Relaxed structures from a DFT study of gaseous SiCl2(NEtMe); name: dichloro(ethylmethylamido)silicon

They can include metastable forms and fragments. An ion may have rearranged or come apart. Learned potentials proposed many of the starting structures.

The neutral form of SiCl2(NEtMe) (3 C, 2 Cl, 8 H, 1 N and 1 Si atoms, doublet), relaxed in ωB97X-D3(BJ):
15
pbc="F F F"
Si -2.026 -0.509 -0.624
Cl -2.396 0.054 -2.576
Cl -1.73 -2.555 -0.571
C 1.539 -0.84 0.562
C 0.184 -0.303 1.015
N -0.599 0.256 -0.091
C -0.215 1.599 -0.498
H 1.402 -1.649 -0.172
H 2.153 -0.054 0.097
H 2.1 -1.241 1.421
H 0.314 0.477 1.787
H -0.393 -1.114 1.485
H -0.869 1.958 -1.304
H 0.821 1.613 -0.877
H -0.284 2.306 0.348

The cation of SiCl2(NEtMe) (3 C, 2 Cl, 8 H, 1 N and 1 Si atoms, charge +1, singlet), relaxed in ωB97X-D3(BJ):
15
pbc="F F F"
Si 1.991 0.089 0.473
Cl 3.479 0.985 -0.435
Cl 2.434 -1.235 1.849
C -1.323 -1.343 -0.088
C -0.702 -0.256 0.776
N 0.439 0.428 0.103
C 0.057 1.404 -0.938
H -2.161 -1.805 0.453
H -0.591 -2.132 -0.319
H -1.72 -0.945 -1.034
H -0.343 -0.675 1.727
H -1.431 0.53 1.028
H 0.947 1.862 -1.388
H -0.517 0.9 -1.726
H -0.558 2.193 -0.482

The anion of SiCl2(NEtMe) (3 C, 2 Cl, 8 H, 1 N and 1 Si atoms, charge -1, singlet), relaxed in ωB97X-D3(BJ):
15
pbc="F F F"
Si -1.969 -0.658 1.011
Cl -3.221 1.027 0.208
Cl -2.257 -1.944 -0.781
C 1.125 -0.368 -1.368
C 0.026 0.462 -0.698
N -0.367 -0.044 0.601
C 0.551 0.258 1.67
H 2.043 -0.401 -0.757
H 1.393 0.053 -2.354
H 0.77 -1.4 -1.512
H -0.862 0.473 -1.348
H 0.358 1.519 -0.607
H 1.547 -0.21 1.528
H 0.144 -0.12 2.623
H 0.719 1.352 1.786

The neutral form of SiCl(NEtMe) (3 C, 1 Cl, 8 H, 1 N and 1 Si atoms, singlet), relaxed in ωB97X-D3(BJ):
14
pbc="F F F"
Si -0.377 1.931 -1.34
Cl 1.194 2.941 -0.365
C 1.374 -0.769 0.531
C 0.197 0.152 0.84
N -0.541 0.548 -0.36
C -1.533 -0.433 -0.795
H 2.107 -0.249 -0.104
H 1.05 -1.682 0.007
H 1.88 -1.076 1.461
H 0.559 1.057 1.345
H -0.509 -0.343 1.53
H -2.304 -0.583 -0.02
H -2.032 -0.084 -1.714
H -1.066 -1.408 -1.014

The cation of SiCl(NEtMe) (3 C, 1 Cl, 8 H, 1 N and 1 Si atoms, charge +1, doublet), relaxed in ωB97X-D3(BJ):
14
pbc="F F F"
Si 0.049 -0.233 1.805
Cl 0.952 0.636 3.343
C -1.245 -1.483 -0.362
C -0.381 -0.334 -0.847
N 0.304 0.331 0.28
C 1.174 1.466 -0.07
H -0.641 -2.264 0.139
H -2.04 -1.134 0.323
H -1.752 -1.975 -1.205
H 0.392 -0.688 -1.548
H -0.987 0.425 -1.367
H 1.637 1.893 0.829
H 0.574 2.241 -0.568
H 1.965 1.119 -0.751

The anion of SiCl(NEtMe) (3 C, 1 Cl, 8 H, 1 N and 1 Si atoms, charge -1, doublet), relaxed in ωB97X-D3(BJ):
14
pbc="F F F"
Si -0.367 2.32 -0.55
Cl 1.213 1.792 -2.153
C 1.286 -0.654 0.702
C -0.004 0.073 1.105
N -0.749 0.67 0.014
C -1.325 -0.289 -0.901
H 1.95 0.034 0.157
H 1.08 -1.51 0.039
H 1.814 -1.037 1.593
H 0.254 0.88 1.812
H -0.661 -0.636 1.658
H -1.929 -1.048 -0.358
H -1.988 0.235 -1.608
H -0.572 -0.831 -1.511
